Relaxed surfaces of Co3MnY2 (R-3m)

Miller indices refer to the conventional cell with roughly a = 5.2 Å, c = 12.7 Å. A slab's termination, or an adsorbate's site, needn't be the most stable one. Unless it was free, the lattice is the bulk crystal's, which may come from another functional.

A (10-11) slab (18 Co, 6 Mn and 12 Y atoms, net moment 42.5 μB), relaxed in r2SCAN:
36
Lattice="5.121 0 0 0 9.1116 0 0 0 27.8847" pbc="T T F"
Y 2.56 1.25 7.813
Y 0 7.286 8.109
Co 2.56 5.426 8.269
Mn 0 3.029 9.271
Mn 2.56 7.579 9.661
Co 1.152 0.602 9.81
Co 3.969 0.602 9.81
Co 1.141 5.32 9.95
Co 3.98 5.32 9.95
Y 2.56 3.076 10.845
Y 0 7.617 11.422
Co 2.56 0.001 11.883
Co 0 4.544 11.963
Y 0 1.604 12.249
Y 2.56 5.987 12.424
Mn 2.56 1.728 13.767
Co 1.28 3.956 13.942
Co 3.841 3.956 13.942
Co 1.28 8.511 13.942
Co 3.841 8.511 13.942
Mn 0 6.183 14.118
Y 0 1.924 15.46
Y 2.56 6.307 15.636
Co 2.56 3.367 15.922
Co 0 7.91 16.002
Y 2.56 0.294 16.463
Y 0 4.835 17.039
Co 1.42 2.591 17.935
Co 3.701 2.591 17.935
Co 1.409 7.309 18.075
Co 3.712 7.309 18.075
Mn 0 0.332 18.223
Mn 2.56 4.882 18.614
Co 0 2.485 19.616
Y 2.56 0.625 19.775
Y 0 6.661 20.071

A (10-11) slab (9 Co, 3 Mn and 6 Y atoms, net moment 21.2 μB), relaxed in r2SCAN with the first 8 atoms held:
18
Lattice="5.226 0 0 -2.717 4.4642 0 0 0 27.3761" pbc="T T F"
Y -1.529 3.796 11.336
Co 1.151 2.291 11.845
Y 3.83 0.785 12.354
Co 1.151 0.822 13.942
Mn -0.208 3.054 13.942
Co 2.405 3.054 13.942
Y 3.697 0.859 15.531
Co -1.566 3.818 16.04
Y -0.707 3.334 7.888
Co 4.507 0.404 8.169
Mn 2.534 1.513 9.481
Co -0.026 1.545 9.939
Co 1.176 3.683 9.939
Y 1.094 2.322 16.616
Co 2.432 0.192 18.1
Co 3.609 2.287 18.1
Mn 5.095 0.073 18.207
Y 0.543 2.632 19.769

A (20-25) slab (42 Co, 14 Mn and 28 Y atoms, net moment 97.8 μB), relaxed in r2SCAN:
84
Lattice="5.121 0 0 0 22.708 0 0 0 27.0824" pbc="T T F"
Mn 0 0.578 7.514
Y 0 4.482 7.746
Y 2.56 16.023 7.748
Co 0 7.306 8.754
Y 0 10.868 8.799
Co 2.56 18.715 8.796
Y 0 19.765 8.783
Co 1.294 2.221 8.855
Co 3.827 2.221 8.855
Y 2.56 8.392 8.93
Co 1.294 13.559 8.857
Co 3.827 13.559 8.857
Y 2.56 22.165 8.946
Mn 0 15.667 9.345
Mn 2.56 4.316 9.391
Co 2.56 11.826 10.134
Co 0 0.6 10.182
Co 1.224 17.615 10.25
Co 3.897 17.615 10.25
Co 1.321 6.254 10.279
Co 3.8 6.254 10.279
Mn 0 8.515 10.805
Y 0 3.751 10.932
Y 2.56 15.062 10.868
Mn 2.56 19.872 10.859
Y 0 13.081 11.192
Y 2.56 1.784 11.278
Co 1.253 10.508 11.769
Co 3.868 10.508 11.769
Co 1.309 21.901 11.816
Co 3.812 21.901 11.816
Co 2.56 4.894 11.992
Co 0 16.223 11.954
Y 0 19.422 12.332
Y 2.56 8.057 12.367
Mn 0 1.22 12.728
Mn 2.56 12.554 12.683
Y 0 6.205 12.908
Y 2.56 17.523 12.856
Co 0 9.14 13.541
Co 1.276 14.799 13.509
Co 3.845 14.799 13.509
Co 2.56 20.494 13.541
Co 1.276 3.481 13.573
Co 3.845 3.481 13.573
Y 2.56 0.757 14.227
Y 0 12.075 14.175
Mn 2.56 5.726 14.399
Mn 0 17.06 14.354
Y 2.56 10.224 14.715
Y 0 21.566 14.75
Co 0 2.057 15.129
Co 2.56 13.386 15.09
Co 1.253 7.772 15.314
Co 3.868 7.772 15.314
Co 1.309 19.087 15.267
Co 3.812 19.087 15.267
Y 2.56 16.496 15.804
Y 0 5.199 15.891
Y 2.56 3.218 16.214
Y 0 14.529 16.15
Mn 2.56 21.116 16.224
Mn 0 9.765 16.277
Co 1.224 0.665 16.833
Co 3.897 0.665 16.833
Co 1.321 12.026 16.804
Co 3.8 12.026 16.804
Co 2.56 6.454 16.948
Co 0 17.68 16.901
Mn 0 2.613 17.737
Mn 2.56 13.964 17.692
Y 2.56 18.823 18.137
Co 1.294 4.721 18.226
Co 3.827 4.721 18.226
Y 2.56 9.888 18.153
Co 1.294 16.059 18.227
Co 3.827 16.059 18.227
Y 0 7.412 18.283
Co 0 10.974 18.329
Y 0 21.223 18.299
Co 2.56 22.273 18.287
Y 2.56 2.257 19.334
Y 0 13.798 19.336
Mn 0 17.702 19.568

A (01-12) slab (18 Co, 6 Mn and 12 Y atoms, net moment 42.2 μB), relaxed in r2SCAN:
36
Lattice="5.226 0 0 0 10.2419 0 0 0 26.2707" pbc="T T F"
Mn 2.379 7.685 7.729
Co 5.116 7.688 8.182
Y 3.979 0.067 8.266
Y 3.987 5.065 8.27
Co 1.225 1.322 9.519
Co 1.237 3.818 9.53
Co 1.189 6.232 9.497
Co 1.187 9.149 9.494
Y 3.747 2.559 10.359
Y 3.656 7.693 10.361
Co 2.425 0.028 11.294
Mn 4.994 0.019 11.269
Co 2.436 5.103 11.31
Mn 4.993 5.109 11.255
Y 1.154 2.548 12.215
Y 1.103 7.698 12.169
Co 3.67 1.268 13.134
Co 3.66 3.841 13.135
Co 3.649 6.413 13.137
Co 3.66 8.962 13.135
Y 0.939 5.133 14.056
Y 0.99 10.226 14.101
Mn 2.326 2.572 15.016
Co 4.883 2.578 14.96
Mn 2.325 7.662 15.001
Co 4.894 7.653 14.976
Y 3.572 5.122 15.911
Y 3.663 10.23 15.91
Co 0.856 3.863 16.741
Co 0.904 1.449 16.773
Co 0.868 6.36 16.752
Co 0.906 8.775 16.777
Y 3.332 2.617 18.001
Y 3.34 7.615 18.005
Co 2.203 10.235 18.089
Mn 4.94 10.238 18.542

A (11-23) slab (30 Co, 10 Mn and 20 Y atoms, net moment 71.3 μB), relaxed in r2SCAN:
60
Lattice="8.9308 0 0 3.1798 9.9566 0 0 0 26.3061" pbc="T T F"
Co 3.785 5.601 8.014
Y 7.824 4.027 8.107
Y 9.635 8.92 8.15
Y 4.043 8.513 8.632
Mn 4.642 1.42 8.722
Y 2.241 3.379 8.712
Mn 6.179 6.456 8.741
Co 10.516 6.191 8.894
Co 8.614 1.272 8.967
Co 5.153 3.954 9.04
Co 6.966 8.8 9.14
Co 6.704 2.137 9.842
Co 8.436 6.995 9.802
Y 2.216 0.719 10.629
Y 3.799 5.761 10.653
Mn 9.017 2.792 10.816
Mn 10.657 7.791 10.827
Co 8.253 0.209 10.975
Co 4.453 2.81 10.994
Co 9.826 5.193 10.966
Co 6.082 7.787 11.024
Y 6.899 4.898 11.168
Y 8.523 9.867 11.166
Co 2.339 3.494 12.017
Co 3.956 8.481 12.059
Y 6.8 2.138 12.844
Y 8.408 7.113 12.825
Co 9.105 4.227 13.137
Co 3.853 1.731 13.153
Mn 4.63 4.207 13.153
Co 5.443 6.709 13.153
Mn 6.256 9.211 13.153
Co 10.712 9.192 13.169
Y 0.906 1.323 13.462
Y 2.478 6.306 13.481
Co 6.93 4.937 14.247
Co 8.547 9.925 14.29
Y 2.363 3.551 15.14
Y 3.987 8.521 15.138
Co 3.253 0.652 15.312
Co 8.384 3.252 15.331
Co 4.804 5.632 15.282
Co 9.991 8.226 15.34
Mn 7.62 0.67 15.49
Mn 9.16 5.627 15.479
Y 5.49 2.743 15.677
Y 7.087 7.657 15.653
Co 1.002 1.325 16.464
Co 2.45 6.423 16.504
Co 3.92 4.618 17.166
Co 8.023 2.19 17.339
Co 5.733 9.465 17.266
Co 9.301 7.227 17.412
Y 5.466 0.083 17.594
Mn 3.064 2.042 17.584
Mn 4.707 6.962 17.565
Y 6.842 4.905 17.674
Y 10.182 4.498 18.156
Y 3.062 9.391 18.199
Co 7.101 7.818 18.292

A (01-15) slab (30 Co, 10 Mn and 20 Y atoms, net moment 70.7 μB), relaxed in r2SCAN:
60
Lattice="8.9308 0 0 -2.9364 9.812 0 0 0 26.4684" pbc="T T F"
Co 1.975 3.267 8.041
Y 7.187 2.201 8.178
Y 5.624 6.975 8.306
Y 3.716 1.02 8.529
Y 2.162 6.089 8.51
Mn 4.63 4.037 8.669
Mn 3.389 9.06 8.769
Co 0.849 1.487 9.005
Co 0.05 4.139 9.007
Co -0.624 6.552 9.063
Co -1.323 8.862 9.074
Co 6.822 4.705 9.908
Co 5.436 9.652 9.952
Y 2.521 3.428 10.639
Y 1.094 8.343 10.676
Co 6.153 0.573 10.929
Co 5.437 2.925 10.902
Co 4.699 5.441 10.895
Co 3.997 7.817 10.924
Mn 1.78 0.511 11.045
Mn 0.309 5.452 11.047
Y -0.562 2.515 11.223
Y -2.005 7.396 11.281
Co 4.004 1.194 12.075
Co 2.551 6.114 12.066
Y 5.54 9.686 13.022
Y 7.027 4.76 13.07
Co 1.758 1.875 13.228
Mn 6.236 1.864 13.231
Co 1.038 4.32 13.234
Co 0.318 6.765 13.24
Mn 4.771 6.776 13.238
Co -0.43 9.226 13.234
Y 3.981 3.879 13.399
Y 2.531 8.765 13.446
Co -0.474 2.526 14.403
Co -1.928 7.445 14.393
Y 4.082 1.244 15.187
Y 2.639 6.124 15.245
Mn 1.767 3.187 15.421
Mn 0.297 8.129 15.424
Co 7.011 0.822 15.545
Co 4.855 8.067 15.539
Co 6.309 3.198 15.573
Co 5.571 5.715 15.566
Y 0.982 0.297 15.792
Y -0.444 5.211 15.83
Co 2.635 8.8 16.516
Co 4.186 3.934 16.561
Co 2.701 2.088 17.406
Co 0.463 9.589 17.395
Co 2.027 4.501 17.462
Co 1.228 7.153 17.463
Mn 4.682 9.392 17.699
Mn 6.377 4.603 17.799
Y -1.64 7.619 17.939
Y -0.086 2.55 17.958
Y 5.384 1.665 18.162
Y 3.821 6.439 18.29
Co 0.101 5.372 18.427
